Relaxed structures from a DFT study of Si on Ru's site paired with one Ru vacancy in Ru2Si (Pnma)

They can include metastable forms and reference structures, such as a clean host or a free molecule. Learned potentials proposed many of the starting structures, and made any amorphous part.

A periodic cell (Ru62Si33), relaxed in r2SCAN:
95
Lattice="0 -8.0107 7.3918 0 8.0107 7.3918 -10.5297 0 7.3918" pbc="T T T"
Si -1.041 1.023 2.946
Ru -1.731 -1.001 4.125
Ru -1.777 3.051 4.157
Si -4.189 -1.001 4.388
Ru -0.083 5.105 5.156
Ru -0.096 -3.029 5.279
Ru -5.316 1.049 5.269
Ru -0.096 1.026 5.279
Ru -2.683 -3.006 5.752
Ru -2.684 1.004 5.752
Si -1.531 -1.001 6.598
Si -1.591 -5.005 6.65
Si -1.591 3.002 6.65
Si -6.834 -1.001 6.754
Ru -4.377 -1.001 6.819
Ru -4.368 3.06 6.857
Ru -0.92 -7.004 7.821
Ru -0.92 5.001 7.821
Ru -0.879 -3.004 7.889
Ru -0.879 1.001 7.889
Si -3.545 -3.054 7.959
Ru -5.96 -2.962 8.04
Ru -5.96 0.959 8.04
Si -3.545 1.052 7.959
Si -3.648 5.019 8.07
Si -9.005 0.973 8.152
Ru -2.519 -1.001 8.851
Ru -2.541 7.009 8.922
Ru -2.569 -5.01 8.956
Ru -7.74 -1.001 9.036
Ru -7.83 2.953 8.96
Ru -2.569 3.007 8.956
Si -4.981 -1.001 9.205
Ru -5.205 -5.072 9.518
Ru -10.426 -1.001 9.504
Ru -5.205 3.07 9.518
Si -1.04 4.985 10.338
Si -6.425 -3.003 10.426
Ru -3.797 -2.878 10.429
Si -1.342 -2.88 10.363
Ru -3.797 0.876 10.429
Si -1.342 0.877 10.363
Si -6.425 1.001 10.426
Si -6.283 5.024 10.388
Ru -3.509 -6.999 10.594
Ru -8.835 -2.998 10.62
Ru -8.836 0.995 10.62
Ru -3.509 4.996 10.594
Ru -1.777 2.957 11.549
Ru -7.034 -5.018 11.597
Ru -7.034 3.015 11.597
Ru -6.905 7.01 11.635
Ru -7.163 -1.001 11.665
Si -9.499 -5.022 11.787
Si -4.23 -4.937 11.777
Si -4.23 2.934 11.777
Si -9.499 3.019 11.787
Si -9.536 -1.001 11.875
Si -3.987 -1.001 11.993
Ru -0.082 0.903 12.548
Ru -5.394 -2.947 12.645
Ru -5.394 0.945 12.645
Ru -5.316 4.959 12.661
Ru -2.723 -2.919 13.096
Ru -2.723 0.916 13.095
Ru -7.924 -7.031 13.283
Ru -7.989 -3.054 13.262
Ru -7.989 1.052 13.262
Ru -7.924 5.029 13.283
Si -1.514 -1.002 13.934
Si -6.789 -5.059 14.108
Si -6.893 -1.001 14.106
Si -6.789 3.057 14.108
Ru -9.677 -5.07 14.249
Ru -4.367 2.948 14.248
Ru -9.677 3.068 14.249
Ru -4.449 -1.001 14.336
Ru -9.634 7.009 14.312
Ru -9.64 -1.001 14.384
Ru -6.148 -3.01 15.284
Ru -6.148 1.007 15.284
Si -8.979 -3.055 15.537
Si -3.648 0.989 15.462
Si -8.979 1.053 15.537
Si -9.005 5.035 15.544
Ru -7.837 -1.001 16.399
Ru -7.83 3.055 16.352
Ru -10.481 -4.957 16.9
Ru -5.177 -1.001 16.91
Ru -10.48 2.955 16.9
Ru -10.5 -1.001 17.134
Si -6.283 0.984 17.78
Ru -8.692 -3.027 17.992
Ru -8.692 1.024 17.992
Si -9.272 -1.001 19.254

A periodic cell (Ru62Si33), relaxed in r2SCAN:
95
Lattice="0 -8.0107 7.3918 0 8.0107 7.3918 -10.5297 0 7.3918" pbc="T T T"
Si -1.031 1.036 2.988
Ru -1.716 -1.001 4.104
Ru -1.762 3.067 4.172
Si -4.166 -1.001 4.416
Ru -0.073 -3.012 5.26
Ru -5.31 0.985 5.279
Ru -0.073 1.01 5.26
Ru -0.084 5.075 5.299
Ru -2.679 -3.011 5.765
Ru -2.679 1.009 5.765
Si -1.566 -4.999 6.643
Si -6.616 -1.001 6.639
Si -1.527 -1.001 6.599
Si -1.567 2.997 6.643
Ru -4.266 -1.001 6.881
Ru -4.406 3.008 6.889
Ru -0.958 -6.993 7.885
Ru -0.867 -3.004 7.859
Ru -0.867 1.002 7.859
Ru -0.957 4.99 7.885
Si -3.522 -3.048 8.013
Si -3.522 1.046 8.013
Ru -5.944 -2.958 8.077
Si -9.113 0.926 8.118
Ru -5.944 0.956 8.077
Si -3.704 5.002 8.091
Ru -7.825 -1.001 8.796
Ru -2.528 -1.001 8.923
Ru -2.55 7.009 8.903
Ru -2.558 -5.019 8.959
Ru -7.834 2.979 8.989
Ru -2.557 3.017 8.959
Si -5.11 -1.001 9.331
Ru -5.195 -5.102 9.537
Ru -10.438 -1.001 9.475
Ru -5.195 3.1 9.537
Si -1.111 -2.972 10.345
Si -1.111 0.97 10.345
Si -6.396 -3.151 10.448
Si -6.396 1.149 10.448
Si -6.322 5.042 10.384
Si -1.031 4.972 10.38
Ru -3.656 -2.937 10.491
Ru -3.656 0.934 10.491
Ru -3.486 -7.009 10.598
Ru -8.8 -2.993 10.572
Ru -8.8 0.991 10.572
Ru -3.486 5.007 10.598
Ru -6.942 -1.001 11.395
Ru -1.823 -1.001 11.541
Ru -1.762 2.942 11.564
Ru -7.021 7.01 11.581
Ru -7.053 -5.102 11.679
Ru -7.053 3.1 11.679
Si -9.504 -5.01 11.8
Si -4.203 -4.973 11.801
Si -9.407 -1.001 11.808
Si -9.504 3.008 11.8
Si -4.203 2.971 11.802
Si -4.218 -1.001 11.913
Ru -5.373 -2.994 12.662
Ru -0.084 0.933 12.691
Ru -5.373 0.992 12.662
Ru -5.31 5.024 12.671
Ru -7.982 -3.009 13.2
Ru -2.729 -2.976 13.197
Ru -7.982 1.007 13.201
Ru -2.729 0.974 13.197
Ru -7.954 -7.14 13.356
Ru -7.955 5.137 13.357
Si -6.892 -1.001 13.994
Si -1.37 -1.001 13.982
Si -6.85 -5.075 14.143
Si -6.85 3.072 14.143
Ru -9.633 -5.029 14.287
Ru -9.628 -1.001 14.304
Ru -4.455 -1.001 14.327
Ru -9.633 3.027 14.288
Ru -4.406 3 14.281
Ru -6.18 -2.999 15.261
Ru -6.18 0.996 15.262
Si -8.931 -3.014 15.52
Si -8.931 1.012 15.52
Si -3.704 1.006 15.482
Si -9.112 5.082 15.509
Ru -7.814 -1.001 16.362
Ru -7.834 3.029 16.381
Ru -10.463 -4.983 16.9
Ru -10.443 -1.001 16.928
Ru -5.174 -1.001 16.917
Ru -10.463 2.981 16.9
Si -6.321 0.966 17.776
Ru -8.766 -3.009 18.033
Ru -8.766 1.006 18.033
Si -9.435 -1.001 19.284

A periodic cell (Ru62Si33), relaxed in r2SCAN:
95
Lattice="0 -8.0107 7.3918 0 8.0107 7.3918 -10.5297 0 7.3918" pbc="T T T"
Si -1.017 0.982 2.976
Ru -1.76 -1.01 4.179
Ru -1.667 2.979 4.2
Si -4.213 -0.989 4.413
Ru -0.083 5.018 5.224
Ru -0.084 -3.004 5.257
Ru -5.316 1.037 5.261
Ru -0.054 0.964 5.273
Ru -2.714 -3.014 5.809
Ru -2.683 1 5.802
Si -6.793 -1.008 6.648
Si -1.572 -4.992 6.664
Si -1.607 -1.023 6.68
Si -1.587 2.984 6.689
Ru -4.359 -0.992 6.875
Ru -4.388 3.003 6.892
Ru -0.907 5.003 7.837
Ru -0.905 -6.978 7.889
Ru -0.881 -3.005 7.874
Ru -0.907 0.959 7.9
Ru -6.054 -2.968 7.979
Ru -6.067 0.983 7.962
Si -3.631 -3.054 8.101
Si -8.991 1.021 8.112
Si -3.596 1.016 8.059
Si -3.666 5.005 8.091
Ru -7.837 -1 8.895
Ru -2.545 -4.966 9.014
Ru -2.651 -1.087 9.029
Ru -7.811 3.012 8.954
Ru -2.558 3.009 8.966
Ru -2.552 7.007 8.976
Si -5.226 -0.965 9.22
Ru -10.439 -1.007 9.528
Ru -5.173 3.052 9.508
Ru -5.169 -4.993 9.582
Si -1.239 -3.01 10.333
Si -6.314 5.024 10.332
Si -6.434 -3.102 10.365
Si -1.067 1 10.372
Si -6.351 1.126 10.401
Si -1.061 5.003 10.352
Ru -3.489 -6.996 10.607
Ru -8.812 -2.987 10.582
Ru -3.582 0.936 10.575
Ru -8.768 0.985 10.593
Ru -3.516 5.012 10.607
Ru -6.834 -0.995 11.406
Ru -7.089 -5.051 11.612
Ru -1.776 -0.994 11.593
Ru -1.779 2.989 11.557
Ru -7.022 3.052 11.599
Ru -7.013 7.01 11.566
Si -9.519 -5.002 11.786
Si -4.057 -4.928 11.79
Si -9.477 2.989 11.796
Si -4.225 2.989 11.807
Si -4.178 -1.084 11.863
Si -9.328 -1.005 11.855
Ru -5.319 -3.051 12.572
Ru -5.326 0.99 12.668
Ru -0.08 0.997 12.657
Ru -5.341 5.004 12.655
Ru -7.968 -2.967 13.184
Ru -2.71 -3.013 13.178
Ru -7.953 0.988 13.201
Ru -2.709 1.015 13.21
Ru -7.958 -7.048 13.251
Ru -7.972 5.033 13.251
Si -6.831 -0.976 14.026
Si -6.835 -5.026 14.068
Si -1.619 -0.983 14.083
Si -6.84 3.036 14.087
Ru -9.638 -4.994 14.27
Ru -9.669 -1.006 14.302
Ru -4.381 -1.005 14.305
Ru -9.671 2.973 14.274
Ru -4.396 2.997 14.316
Ru -9.721 7.018 14.283
Ru -6.13 -2.994 15.21
Ru -6.139 1.027 15.302
Si -8.955 -3.004 15.503
Si -8.956 0.994 15.498
Si -3.678 1.007 15.512
Si -9.004 4.991 15.491
Ru -7.831 -1.008 16.345
Ru -7.831 3.016 16.354
Ru -10.439 -4.994 16.904
Ru -10.49 -1.031 16.933
Ru -5.187 -0.992 16.906
Ru -10.463 3.008 16.893
Si -6.318 1 17.779
Ru -8.755 -3.009 18.005
Ru -8.786 1.001 17.992
Si -9.462 -0.999 19.201

A periodic cell (Ru62Si33), relaxed in r2SCAN:
95
Lattice="0 -8.0107 7.3918 0 8.0107 7.3918 -10.5297 0 7.3918" pbc="T T T"
Si -1.046 0.997 2.951
Ru -1.74 -1.002 4.12
Ru -1.784 2.959 4.215
Si -4.167 -1.002 4.528
Ru -0.087 5.019 5.225
Ru -0.061 -2.997 5.259
Ru -5.322 0.945 5.33
Ru -0.061 0.993 5.259
Ru -2.686 -2.915 5.818
Ru -2.686 0.911 5.818
Si -6.564 -1.002 6.629
Si -1.371 -1.002 6.569
Si -1.579 -5.004 6.672
Si -1.579 3 6.672
Ru -4.401 3.009 6.875
Ru -0.928 -7.018 7.838
Ru -0.928 5.014 7.838
Ru -0.842 -3.022 7.877
Ru -0.842 1.018 7.877
Si -3.589 -3.081 7.995
Si -3.59 1.077 7.995
Ru -5.971 -2.928 8.063
Ru -5.971 0.924 8.063
Si -9.025 0.998 8.136
Si -3.672 4.998 8.094
Ru -2.648 -1.002 8.699
Ru -7.801 -1.002 8.885
Ru -2.551 7.009 8.941
Ru -2.555 -5.028 8.974
Ru -7.814 2.973 8.987
Ru -2.555 3.024 8.973
Si -5.186 -1.002 9.434
Ru -5.19 -5.101 9.532
Ru -10.422 -1.002 9.494
Ru -5.19 3.096 9.532
Si -1.18 -3.046 10.341
Si -1.18 1.042 10.341
Si -1.046 5.01 10.342
Ru -3.708 -2.898 10.45
Ru -3.707 0.894 10.45
Si -6.302 5.053 10.403
Si -6.377 -3.134 10.459
Si -6.377 1.129 10.459
Ru -3.518 -7.021 10.631
Ru -8.773 -2.996 10.598
Ru -8.773 0.992 10.598
Ru -3.518 5.017 10.631
Ru -1.828 -1.002 11.447
Ru -6.938 -1.002 11.469
Ru -1.784 3.047 11.607
Ru -7.041 7.009 11.607
Ru -7.014 -5.096 11.651
Ru -7.014 3.092 11.651
Si -9.467 -5.006 11.803
Si -4.223 -4.967 11.792
Si -9.401 -1.002 11.813
Si -9.467 3.002 11.803
Si -4.223 2.963 11.792
Si -4.211 -1.002 11.932
Ru -0.087 0.987 12.617
Ru -5.367 -2.992 12.674
Ru -5.367 0.988 12.674
Ru -5.322 5.061 12.722
Ru -7.967 -3.014 13.213
Ru -2.735 -2.998 13.155
Ru -7.967 1.01 13.213
Ru -2.735 0.994 13.155
Ru -7.932 -7.069 13.33
Ru -7.932 5.065 13.33
Si -6.876 -1.002 14.04
Si -1.601 -1.002 13.958
Si -6.834 -5.058 14.136
Si -6.834 3.054 14.136
Ru -9.643 -5.007 14.286
Ru -9.556 -1.002 14.303
Ru -4.42 -1.002 14.343
Ru -9.643 3.002 14.287
Ru -4.401 2.997 14.267
Ru -9.724 7.009 14.267
Ru -6.158 -2.996 15.276
Ru -6.158 0.991 15.276
Si -8.926 -3.023 15.528
Si -8.926 1.019 15.528
Si -3.672 1.009 15.486
Si -9.025 5.008 15.528
Ru -7.821 -1.002 16.385
Ru -7.814 3.034 16.379
Ru -10.459 -5.017 16.913
Ru -10.511 -1.002 16.882
Ru -10.459 3.013 16.913
Ru -5.173 -1.002 16.95
Si -6.302 0.954 17.795
Ru -8.757 -3.018 17.999
Ru -8.757 1.014 17.999
Si -9.478 -1.002 19.168

A periodic cell (Ru62Si33), relaxed in r2SCAN:
95
Lattice="0 -8.0107 7.3918 0 8.0107 7.3918 -10.5297 0 7.3918" pbc="T T T"
Si -1.104 1.056 3.022
Ru -1.744 -0.995 4.199
Ru -1.933 3.048 4.349
Si -4.244 -1.013 4.376
Ru -0.055 -3.003 5.314
Ru -5.323 0.999 5.262
Ru -0.062 1.053 5.266
Ru -0.151 5.007 5.345
Ru -2.714 -3.003 5.824
Ru -2.686 0.935 5.824
Si -6.851 -0.978 6.643
Si -1.608 -4.988 6.695
Si -1.608 -1.019 6.695
Si -1.466 3.008 6.733
Ru -4.092 3.13 6.734
Ru -4.383 -0.989 6.9
Ru -6.161 -3.003 7.822
Ru -0.857 -6.998 7.902
Ru -0.987 -3.004 7.943
Ru -6.114 1.049 7.855
Ru -0.857 0.991 7.902
Ru -0.722 5.007 7.975
Si -3.703 -3.003 8.084
Si -8.922 1.018 8.093
Si -3.661 1.073 8.083
Si -3.907 5.007 8.298
Ru -7.809 3.103 8.853
Ru -2.576 -5.055 8.967
Ru -7.795 -0.974 8.977
Ru -2.576 -0.952 8.967
Ru -2.496 3.062 8.951
Ru -2.496 6.952 8.951
Ru -5.208 -5.008 9.45
Ru -5.208 -0.999 9.45
Ru -5.168 3.09 9.401
Ru -10.432 -0.948 9.57
Si -6.378 5.007 10.24
Si -6.362 -3.003 10.295
Si -6.3 1 10.348
Si -1.104 0.948 10.414
Si -0.999 5.007 10.413
Ru -3.511 -3.003 10.512
Si -1.056 -3.003 10.454
Ru -3.524 -7.064 10.554
Ru -8.743 1.066 10.556
Ru -3.524 1.058 10.554
Ru -3.442 5.007 10.642
Ru -8.782 -3.003 10.688
Ru -6.971 2.999 11.518
Ru -6.971 7.016 11.518
Ru -7.013 -5.006 11.587
Ru -7.013 -1.001 11.587
Ru -1.744 2.999 11.591
Si -4.347 -5.055 11.656
Si -4.347 -0.952 11.656
Ru -1.933 -1.044 11.741
Si -9.442 -5.057 11.844
Si -9.442 -0.95 11.844
Si -4.244 3.016 11.768
Si -9.415 3.033 11.851
Ru -5.375 -3.003 12.546
Ru -5.35 5.007 12.62
Ru -5.323 1.005 12.654
Ru -0.062 0.951 12.658
Si -2.917 -3.003 12.899
Ru -7.94 -6.958 13.207
Ru -7.94 0.952 13.207
Ru -2.686 1.069 13.216
Ru -7.994 5.007 13.201
Ru -7.922 -3.003 13.442
Si -6.851 2.982 14.035
Si -6.547 -4.88 14.06
Si -6.547 -1.127 14.06
Ru -4.092 -1.126 14.126
Si -1.466 -1.004 14.124
Ru -9.73 -5.029 14.298
Ru -9.73 -0.978 14.298
Ru -9.585 3.01 14.319
Ru -4.383 2.993 14.292
Ru -9.585 7.004 14.319
Ru -6.115 0.954 15.247
Si -3.661 0.931 15.475
Si -8.922 0.986 15.485
Si -9.15 -3.004 15.559
Si -8.88 5.007 15.572
Ru -7.809 -1.099 16.244
Ru -7.795 2.978 16.369
Ru -5.168 -1.086 16.793
Ru -10.497 -4.985 16.982
Ru -10.497 -1.022 16.982
Ru -10.432 2.952 16.961
Si -6.3 1.004 17.74
Ru -8.744 0.938 17.948
Ru -8.789 -3.003 18.009
Si -9.415 -1.029 19.242

A periodic cell (Ru62Si33), relaxed in r2SCAN:
95
Lattice="0 -8.0107 7.3918 0 8.0107 7.3918 -10.5297 0 7.3918" pbc="T T T"
Si -1.038 0.999 2.962
Ru -1.761 3.01 4.149
Ru -1.73 -1.001 4.162
Si -4.165 -1.001 4.442
Ru -0.06 -2.997 5.241
Ru -0.061 0.994 5.241
Ru -0.078 4.987 5.248
Ru -5.334 0.978 5.292
Ru -2.695 -3.014 5.798
Ru -2.695 1.011 5.798
Si -1.528 -4.998 6.64
Si -6.726 -1.001 6.565
Si -1.552 -1.001 6.631
Si -1.528 2.995 6.64
Ru -4.324 -1.001 6.915
Ru -4.455 2.973 6.921
Ru -0.916 -6.996 7.867
Ru -0.872 -3.001 7.861
Ru -0.872 0.999 7.861
Ru -0.916 4.993 7.867
Si -3.613 -3.026 8.054
Ru -6.118 -2.846 8.11
Ru -6.118 0.843 8.11
Si -9.012 0.969 8.137
Si -3.613 1.024 8.054
Si -3.691 4.989 8.11
Ru -2.562 -5 8.949
Ru -2.543 -1.001 8.95
Ru -2.562 2.998 8.949
Ru -7.824 3.009 8.993
Ru -2.521 7.01 8.967
Si -5.014 -1.002 9.377
Ru -5.19 -5.068 9.542
Ru -10.387 -1.001 9.475
Ru -5.19 3.065 9.542
Si -1.108 -2.987 10.346
Si -1.109 0.985 10.346
Si -6.302 5.026 10.39
Si -1.038 5.009 10.353
Si -6.34 -3.151 10.5
Si -6.341 1.149 10.5
Ru -3.511 -7.011 10.612
Ru -8.756 -3.009 10.556
Ru -3.612 -2.953 10.556
Ru -8.756 1.007 10.557
Ru -3.612 0.95 10.556
Ru -3.511 5.009 10.612
Ru -6.865 -1.001 11.407
Ru -1.761 2.998 11.541
Ru -7.048 7.01 11.55
Ru -1.788 -1.001 11.569
Ru -7.038 -5.081 11.659
Ru -7.038 3.079 11.659
Si -9.485 -4.973 11.764
Si -4.202 -4.996 11.829
Si -9.341 -1.001 11.785
Si -9.485 2.971 11.765
Si -4.202 2.993 11.829
Si -4.204 -1.001 11.93
Ru -0.078 1.022 12.64
Ru -5.347 -3.007 12.697
Ru -5.347 1.004 12.697
Ru -5.334 5.03 12.684
Ru -7.973 -3.002 13.207
Ru -2.727 -3.04 13.203
Ru -7.973 0.999 13.207
Ru -2.727 1.038 13.203
Ru -7.966 -7.079 13.306
Ru -7.966 5.076 13.306
Si -6.806 -1.001 13.914
Si -1.594 -1.001 14.038
Si -6.874 -5.073 14.149
Si -6.874 3.071 14.148
Ru -9.609 -5.002 14.28
Ru -9.641 -1.001 14.283
Ru -9.61 3 14.28
Ru -4.455 3.035 14.312
Ru -9.741 7.01 14.299
Ru -4.369 -1.001 14.351
Ru -6.167 -2.99 15.269
Ru -6.167 0.987 15.269
Si -8.943 -2.998 15.516
Si -8.943 0.995 15.516
Si -3.691 1.02 15.502
Si -9.012 5.039 15.529
Ru -7.806 -1.001 16.326
Ru -7.824 2.999 16.385
Ru -10.463 -4.989 16.883
Ru -10.448 -1.001 16.908
Ru -5.175 -1.001 16.928
Ru -10.463 2.986 16.883
Si -6.302 0.982 17.782
Ru -8.763 -3.007 18.012
Ru -8.763 1.005 18.012
Si -9.496 -1.001 19.208

A periodic cell (Ru62Si33), relaxed in r2SCAN:
95
Lattice="0 -8.0107 7.3918 0 8.0107 7.3918 -10.5297 0 7.3918" pbc="T T T"
Si -1.063 1.008 2.98
Ru -1.753 -1.01 4.153
Ru -1.798 3.021 4.182
Si -4.193 -1.009 4.443
Ru -0.07 -2.993 5.237
Ru -0.071 4.999 5.243
Ru -5.342 1 5.304
Ru -0.086 1.014 5.268
Ru -2.697 -2.987 5.796
Ru -2.7 0.986 5.812
Si -6.725 -0.974 6.637
Si -1.528 -0.998 6.634
Si -1.598 -5 6.652
Si -1.556 3.004 6.661
Ru -4.348 -0.99 6.937
Ru -4.341 3.029 6.867
Ru -0.968 -7.006 7.862
Ru -0.868 -3.007 7.866
Ru -0.877 1.005 7.877
Ru -0.869 5.002 7.867
Si -3.593 -3.053 8.043
Ru -6.069 -2.96 8.001
Si -3.677 1.067 8.052
Si -3.674 5.014 8.113
Si -9.135 1.014 8.172
Ru -2.564 -0.99 8.921
Ru -7.68 -0.812 8.894
Ru -7.818 2.916 8.92
Ru -2.56 -5.014 8.97
Ru -2.55 3.012 8.96
Ru -2.544 7.007 8.963
Si -5.099 -1.012 9.326
Ru -5.193 -5.064 9.51
Ru -10.417 -0.97 9.51
Ru -5.197 2.985 9.462
Si -1.136 -3.004 10.343
Si -6.338 1.062 10.33
Si -1.065 5.002 10.345
Si -6.343 -3.102 10.442
Si -1.129 1.003 10.354
Si -6.293 5.008 10.382
Ru -8.751 -2.943 10.532
Ru -3.649 -2.915 10.529
Ru -3.66 0.897 10.526
Ru -3.527 -7.012 10.634
Ru -8.77 1.013 10.638
Ru -3.536 4.982 10.602
Ru -6.953 -1.001 11.508
Ru -1.769 -1.003 11.545
Ru -7.022 -5.055 11.628
Ru -7.01 3.029 11.586
Ru -1.793 2.998 11.573
Ru -7.037 7.008 11.593
Si -9.455 -4.962 11.794
Si -4.241 -4.969 11.775
Si -9.4 -0.993 11.832
Si -4.251 2.949 11.771
Si -9.471 3.003 11.816
Si -4.176 -1.004 11.955
Ru -0.077 0.999 12.646
Ru -5.362 -2.993 12.683
Ru -5.385 0.984 12.66
Ru -5.325 5.006 12.669
Ru -7.97 -3.014 13.203
Ru -2.712 -2.987 13.195
Ru -7.983 1.01 13.234
Ru -2.734 0.985 13.182
Ru -7.939 5.028 13.244
Ru -7.946 -7.026 13.385
Si -1.569 -1.011 14.038
Si -6.74 -5.07 14.097
Si -6.881 -1.008 14.05
Si -6.839 3.043 14.111
Ru -9.692 -4.99 14.274
Ru -9.628 -0.998 14.301
Ru -9.629 3.006 14.308
Ru -4.395 2.996 14.277
Ru -9.671 7.001 14.291
Ru -4.422 -1.001 14.352
Ru -6.16 -3.016 15.279
Ru -6.155 0.994 15.272
Si -8.924 -3.017 15.489
Si -3.685 1.006 15.502
Si -8.92 5.038 15.492
Si -8.962 1 15.563
Ru -7.819 -0.996 16.368
Ru -7.823 2.997 16.378
Ru -10.473 -5.013 16.91
Ru -10.465 -1.001 16.907
Ru -5.186 -1.001 16.939
Ru -10.453 2.991 16.922
Si -6.3 0.982 17.791
Ru -8.746 -3.054 17.951
Ru -8.755 1.002 18.069
Si -9.476 -1.038 19.184

A periodic cell (Ru62Si33), relaxed in r2SCAN:
95
Lattice="0 -8.0107 7.3918 0 8.0107 7.3918 -10.5297 0 7.3918" pbc="T T T"
Si -1.059 1.053 3.036
Ru -1.734 -1.01 4.176
Si -4.22 -0.993 4.385
Ru -1.926 3.084 4.356
Ru -0.092 5.007 5.177
Ru -0.071 -3.003 5.286
Ru -5.338 0.98 5.266
Ru -0.079 1.034 5.278
Ru -2.703 0.908 5.824
Ru -2.719 -3.003 5.85
Si -6.847 -1.005 6.634
Si -1.591 -4.96 6.695
Si -1.591 -1.048 6.695
Ru -4.184 3.112 6.74
Si -1.515 2.876 6.751
Ru -4.374 -1.012 6.923
Ru -6.152 -3.003 7.803
Ru -0.954 5.007 7.762
Ru -0.879 -6.92 7.943
Ru -0.852 -3.003 7.899
Ru -0.879 0.913 7.942
Ru -6.108 0.957 7.899
Si -8.955 1 8.095
Si -3.669 1.042 8.083
Si -3.726 -3.003 8.212
Si -3.683 5.008 8.224
Ru -7.831 -1.009 8.943
Ru -7.805 3.018 8.909
Ru -2.57 -4.952 9.013
Ru -2.57 -1.055 9.013
Ru -2.525 3.018 8.965
Ru -2.525 6.997 8.965
Ru -5.158 3.011 9.446
Ru -5.207 -4.917 9.501
Ru -5.206 -1.091 9.502
Ru -10.455 -0.991 9.504
Si -6.292 5.007 10.249
Si -6.521 -3.004 10.252
Si -1.327 -3.004 10.313
Si -1.016 5.007 10.332
Si -6.314 0.998 10.355
Si -1.059 0.951 10.428
Ru -3.491 -7.015 10.558
Ru -8.867 -3.004 10.594
Ru -8.779 1.001 10.578
Ru -3.491 1.008 10.558
Ru -3.472 5.007 10.635
Ru -6.964 3.013 11.521
Ru -6.964 7.002 11.522
Ru -7.05 -5.024 11.56
Ru -7.05 -0.983 11.56
Ru -1.734 3.014 11.568
Si -4.307 -5.084 11.679
Ru -1.924 -1.079 11.748
Si -4.305 -0.923 11.679
Si -9.496 -5.025 11.82
Si -9.496 -0.982 11.82
Si -9.397 3.007 11.82
Si -4.22 2.997 11.777
Ru -5.244 -3.003 12.382
Ru -5.341 5.007 12.624
Ru -5.338 1.024 12.657
Ru -0.079 0.97 12.67
Si -2.705 -3.003 13.122
Ru -7.964 -7.019 13.205
Ru -7.911 -3.004 13.173
Ru -7.964 1.012 13.205
Ru -2.703 1.095 13.216
Ru -8 5.007 13.178
Si -6.712 -5.048 14.025
Si -6.713 -0.959 14.025
Si -6.847 3.009 14.026
Ru -4.185 -1.107 14.133
Si -1.515 -0.872 14.143
Ru -9.665 -5.02 14.291
Ru -9.665 -0.987 14.291
Ru -9.649 3.014 14.281
Ru -4.374 3.016 14.315
Ru -9.649 7.001 14.281
Ru -6.065 -3.004 15.13
Ru -6.108 1.046 15.29
Si -8.944 -3.004 15.459
Si -8.955 1.004 15.487
Si -3.669 0.961 15.475
Si -9.02 5.007 15.497
Ru -7.805 -1.014 16.3
Ru -7.831 3.012 16.335
Ru -5.158 -1.007 16.839
Ru -10.455 2.995 16.896
Ru -10.491 -4.947 17.015
Ru -10.491 -1.06 17.014
Si -6.314 1.005 17.747
Ru -8.698 -3.003 17.949
Ru -8.779 1.002 17.97
Si -9.397 -1.003 19.212

A periodic cell (Ru62Si33), relaxed in r2SCAN:
95
Lattice="0 -8.0107 7.3918 0 8.0107 7.3918 -10.5297 0 7.3918" pbc="T T T"
Si -1.086 1.023 2.959
Ru -1.745 -1 4.173
Ru -1.756 3.073 4.157
Si -4.2 -1.007 4.453
Ru -0.073 5.073 5.237
Ru -0.086 -3.015 5.291
Ru -5.35 0.953 5.326
Ru -0.097 1.021 5.267
Ru -2.705 -3.001 5.79
Ru -2.703 0.992 5.805
Si -1.557 -4.99 6.639
Si -6.793 -1.012 6.696
Si -1.644 -1.029 6.733
Si -1.6 3.004 6.651
Ru -4.379 3.057 6.867
Ru -4.333 -1.003 7.007
Ru -0.891 -6.99 7.829
Ru -0.906 5.008 7.84
Ru -6.106 -3.007 7.861
Ru -0.869 -3.015 7.886
Ru -0.932 0.961 7.906
Si -3.663 -3.046 8.034
Ru -6.064 0.948 7.979
Si -8.969 0.989 8.136
Si -3.622 1.022 8.073
Si -3.661 5.033 8.069
Ru -2.574 -5.007 8.938
Ru -2.573 3.033 8.943
Ru -2.546 7.006 8.934
Ru -7.816 -1.021 8.985
Ru -7.822 2.983 8.958
Ru -2.562 -1.179 9.158
Ru -10.463 -0.98 9.512
Ru -5.201 3.035 9.509
Ru -5.18 -4.884 9.634
Ru -5.178 -1.16 9.707
Si -6.595 -3.012 10.277
Si -0.906 -2.983 10.347
Si -6.317 5.007 10.296
Si -1.221 0.934 10.381
Si -6.321 0.984 10.415
Si -1.059 4.995 10.357
Ru -3.612 1.024 10.546
Ru -3.536 -7.024 10.582
Si -3.379 -3.1 10.61
Ru -8.916 -2.997 10.599
Ru -8.777 0.994 10.62
Ru -3.512 5.016 10.588
Ru -7.085 -5.022 11.631
Ru -7.13 -0.988 11.628
Ru -7.017 3.018 11.571
Ru -1.774 2.98 11.562
Ru -6.929 6.994 11.564
Si -9.537 -5.033 11.762
Si -9.484 3.009 11.78
Si -4.237 3.014 11.812
Si -4.181 -5.133 11.884
Si -9.553 -0.985 11.852
Si -3.937 -0.911 11.902
Ru -5.253 -2.964 12.313
Ru -0.073 0.916 12.568
Ru -5.367 1.002 12.682
Ru -5.339 5.009 12.652
Ru -2.713 -2.88 13.113
Ru -7.949 -7.067 13.244
Ru -7.934 -2.995 13.203
Ru -7.99 1.031 13.249
Ru -2.706 0.952 13.15
Ru -7.963 5.022 13.211
Si -1.534 -0.981 13.976
Si -6.816 -5.072 14.105
Si -6.842 -0.94 14.1
Si -6.848 3.017 14.074
Ru -9.632 -5.061 14.225
Ru -4.43 -1.011 14.268
Ru -9.691 3.042 14.259
Ru -4.39 2.962 14.289
Ru -9.664 7.015 14.317
Ru -9.684 -0.989 14.357
Ru -6.138 -3.007 15.2
Ru -6.127 1.066 15.354
Si -8.948 -3.04 15.467
Si -9.007 1.036 15.527
Si -3.661 0.965 15.464
Si -8.987 5.02 15.493
Ru -7.828 -1.01 16.358
Ru -7.84 3.051 16.359
Ru -10.456 -5.034 16.87
Ru -5.175 -1.007 16.889
Ru -10.485 2.963 16.889
Ru -10.456 -0.955 17.069
Si -6.248 1.023 17.808
Ru -8.751 -3.021 17.971
Ru -8.682 1.013 17.978
Si -9.29 -1.005 19.26
